Relaxed structures from a DFT study of gaseous MgCl(SH); name: chloro(sulfanyl)magnesium

They can include metastable forms and fragments. An ion may have rearranged or come apart. Learned potentials proposed many of the starting structures.

The neutral form of MgCl(SH) (1 Cl, 1 H, 1 Mg and 1 S atoms, singlet), relaxed in ωB97X-D3(BJ):
4
pbc="F F F"
Mg 0.154 -0.471 -0.483
Cl 1.134 -2.298 -1.14
S -0.876 1.436 0.184
H -0.412 1.332 1.438

The cation of MgCl(SH) (1 Cl, 1 H, 1 Mg and 1 S atoms, charge +1, doublet), relaxed in ωB97X-D3(BJ):
4
pbc="F F F"
Mg 0.288 -0.549 -0.588
Cl 1.164 -2.422 -1.056
S -0.733 1.612 0.158
H -0.718 1.36 1.486

The anion of MgCl(SH) (1 Cl, 1 H, 1 Mg and 1 S atoms, charge -1, doublet), relaxed in ωB97X-D3(BJ):
4
pbc="F F F"
Mg -0.088 -0.163 -1.28
Cl 1.092 -1.96 -0.436
S -0.783 1.421 0.366
H -0.221 0.702 1.35
